Relaxed surfaces of VGeFe6 (R-3m)

Miller indices refer to the conventional cell with roughly a = 4.1 Å, c = 20.0 Å. A slab's termination, or an adsorbate's site, needn't be the most stable one. Unless it was free, the lattice is the bulk crystal's, which may come from another functional.

A (0001) slab (24 Fe, 4 Ge and 4 V atoms, net moment 55.3 μB), relaxed in r2SCAN:
32
Lattice="4.0878 0 0 0 7.0803 0 0 0 27.9083" pbc="T T F"
Ge 0 7.068 7.407
Fe 2.044 1.281 8.087
Fe 0 4.624 8.207
Fe 2.044 5.975 8.876
Fe 0 2.271 8.982
Fe 2.044 3.56 9.607
Fe 0 7.065 9.864
V 2.044 1.189 10.626
V 0 4.705 10.611
Fe 0 2.37 11.444
Fe 2.044 5.893 11.437
Fe 2.044 3.547 12.311
Fe 0 7.071 12.346
Fe 2.044 1.186 13.083
Fe 0 4.712 13.11
Ge 0 2.354 13.953
Ge 2.044 5.906 13.955
Fe 2.044 3.548 14.799
Fe 0 7.074 14.825
Fe 2.044 1.189 15.562
Fe 0 4.713 15.597
Fe 0 2.367 16.471
Fe 2.044 5.89 16.464
V 2.044 3.555 17.297
V 0 7.071 17.282
Fe 2.044 1.195 18.045
Fe 0 4.7 18.301
Fe 2.044 5.989 18.926
Fe 0 2.285 19.032
Fe 2.044 3.637 19.701
Fe 0 6.979 19.821
Ge 2.044 1.192 20.501

A (0001) slab (12 Fe, 2 Ge and 2 V atoms, net moment 27.5 μB), relaxed in r2SCAN with the first 6 atoms held:
16
Lattice="4.0878 0 0 -2.0439 3.5401 0 0 0 27.0365" pbc="T T F"
Fe 0 2.36 11.451
Fe 0 0 12.211
Ge 2.044 1.18 13.082
Fe 0 2.36 13.954
Fe 0 0 14.714
Fe 2.044 1.18 15.602
Fe 0 0 7.402
Fe 2.044 1.18 8.158
Fe 0 2.36 8.794
V 0 0 9.766
Fe 2.044 1.18 10.569
V 0 2.36 16.446
Fe 0 0 17.223
Fe 2.044 1.18 18.229
Fe 0 2.36 18.991
Ge 0 0 19.701

A (10-14) slab (24 Fe, 4 Ge and 4 V atoms, net moment 53.4 μB), relaxed in r2SCAN:
32
Lattice="4.0878 0 0 0 8.1746 0 0 0 26.1647" pbc="T T F"
Ge 2.044 4.318 7.405
Fe 0 6.012 7.468
V 2.044 2.083 8.806
Fe 0 4.022 8.762
Fe 2.044 6.279 8.805
Fe 0 8.061 8.836
Fe 2.044 0.055 10.175
Fe 0 2.028 10.167
Fe 2.044 4.085 10.183
Fe 0 6.094 10.208
V 0 4.077 11.64
Fe 2.044 6.157 11.64
Ge 0 8.158 11.635
Fe 2.044 2.044 11.687
Fe 0 2.057 13.066
Fe 2.044 4.1 13.077
Fe 0 6.117 13.088
Fe 2.044 8.16 13.098
Ge 2.044 2.059 14.53
Fe 0 4.06 14.525
V 2.044 6.139 14.525
Fe 0 8.173 14.478
Fe 2.044 0.014 15.998
Fe 0 1.988 15.989
Fe 2.044 4.123 15.956
Fe 0 6.132 15.981
Fe 2.044 2.156 17.329
Fe 0 3.938 17.36
Fe 2.044 6.194 17.403
V 0 8.134 17.359
Fe 2.044 4.205 18.697
Ge 0 5.898 18.76

A (01-18) slab (30 Fe, 5 Ge and 5 V atoms, net moment 67.8 μB), relaxed in r2SCAN:
40
Lattice="4.0878 0 0 0 11.5614 0 0 0 22.7959" pbc="T T F"
Ge 2.044 2.875 7.16
Fe 0 1.438 7.264
Fe 2.044 5.707 7.315
Fe 0 7.149 7.319
V 2.044 8.622 7.329
Fe 0 10.116 7.312
Fe 2.044 0.026 7.43
Fe 0 4.338 7.364
Fe 0 2.84 9.336
Fe 2.044 7.204 9.326
Fe 2.044 10.104 9.326
Ge 0 0.03 9.384
Fe 2.044 1.487 9.378
Fe 2.044 4.302 9.351
V 0 5.754 9.354
Fe 0 8.685 9.367
Fe 0 1.462 11.422
V 2.044 2.889 11.398
Fe 0 4.317 11.374
Fe 2.044 5.802 11.419
Fe 0 7.215 11.381
Ge 2.044 8.67 11.398
Fe 0 10.125 11.415
Fe 2.044 11.538 11.377
V 0 0.024 13.442
Fe 2.044 1.477 13.445
Fe 2.044 4.292 13.418
Ge 0 5.749 13.412
Fe 0 8.655 13.429
Fe 0 2.939 13.46
Fe 2.044 7.236 13.47
Fe 2.044 10.136 13.47
Fe 0 1.441 15.432
Fe 2.044 5.752 15.366
Fe 2.044 0.072 15.481
Fe 0 4.341 15.531
Fe 0 7.224 15.484
V 2.044 8.718 15.467
Fe 0 10.191 15.477
Ge 2.044 2.904 15.636

A (01-15) slab (48 Fe, 8 Ge and 8 V atoms, net moment 109.6 μB), relaxed in r2SCAN:
64
Lattice="4.0878 0 0 0 17.8165 0 0 0 25.1692" pbc="T T F"
V 0 17.625 7.388
Fe 2.044 16.257 7.734
Fe 0 7.441 7.806
Fe 2.044 5.959 7.983
Fe 0 14.87 8
Ge 2.044 3.234 8.411
Fe 0 4.667 8.36
Fe 2.044 13.567 8.352
Ge 0 12.13 8.484
Fe 0 1.92 8.884
Fe 2.044 10.76 8.854
Fe 2.044 0.52 9.226
Fe 2.044 8.027 9.412
Fe 0 9.449 9.358
Fe 0 16.866 9.584
V 0 6.553 9.955
V 2.044 15.421 9.964
Fe 2.044 5.137 10.264
Fe 0 14.014 10.3
Fe 0 3.724 10.612
Fe 2.044 12.58 10.604
Fe 2.044 2.369 10.882
Fe 0 11.274 10.966
Ge 2.044 9.825 11.246
Ge 0 0.945 11.277
Fe 2.044 17.337 11.546
Fe 0 8.425 11.571
Fe 2.044 7.069 11.912
Fe 0 15.971 11.96
Fe 0 5.627 12.246
Fe 2.044 14.508 12.251
V 2.044 4.222 12.567
V 0 13.123 12.602
Fe 0 2.838 12.918
Fe 2.044 11.718 12.923
Fe 2.044 1.375 13.209
Fe 0 10.277 13.257
Fe 0 0.009 13.623
Fe 2.044 8.92 13.598
Ge 0 7.521 13.923
Ge 2.044 16.4 13.892
Fe 2.044 6.072 14.204
Fe 0 14.977 14.287
Fe 0 4.765 14.565
Fe 2.044 13.622 14.557
Fe 2.044 3.332 14.869
Fe 0 12.209 14.905
V 0 1.925 15.205
V 2.044 10.792 15.214
Fe 2.044 0.48 15.586
Fe 2.044 7.897 15.811
Fe 0 9.319 15.757
Fe 0 16.825 15.943
Fe 0 6.586 16.315
Fe 2.044 15.426 16.286
Ge 2.044 5.216 16.685
Fe 0 3.778 16.817
Fe 2.044 12.679 16.809
Ge 0 14.112 16.758
Fe 2.044 2.476 17.169
Fe 0 11.387 17.186
Fe 0 1.089 17.436
Fe 2.044 9.905 17.363
V 2.044 17.537 17.782
